Relaxed crystal structures

LiAlN (P-3m1), relaxed in r2SCAN:
{"group": "P-3m1", "cell": {"a": 3.071, "c": 7.558}, "sites": [["Al", "2c", 0, 0, 0.1733], ["N", "2d", "1/3", "2/3", 0.2886], ["Li", "2d", "1/3", "2/3", 0.5915]]}

SbSiN (Pca21), relaxed in r2SCAN:
{"group": "Pca2_1", "cell": {"a": 5.564, "b": 10.141, "c": 4.748}, "sites": [["Si", "4a", 0.3959, 0.9327, 0.2815], ["N", "4a", 0.3724, 0.9808, 0.6268], ["Sb", "4a", 0.4151, 0.6766, 0.2467]]}

LiBeN (Cmce), relaxed in r2SCAN:
{"group": "Cmce", "cell": {"a": 7.003, "b": 5.15, "c": 5.797}, "sites": [["Li", "8d", 0.1695, 0, 0], ["Be", "8f", 0, 0.1144, 0.3548], ["N", "8f", 0, 0.2063, 0.6281]]}
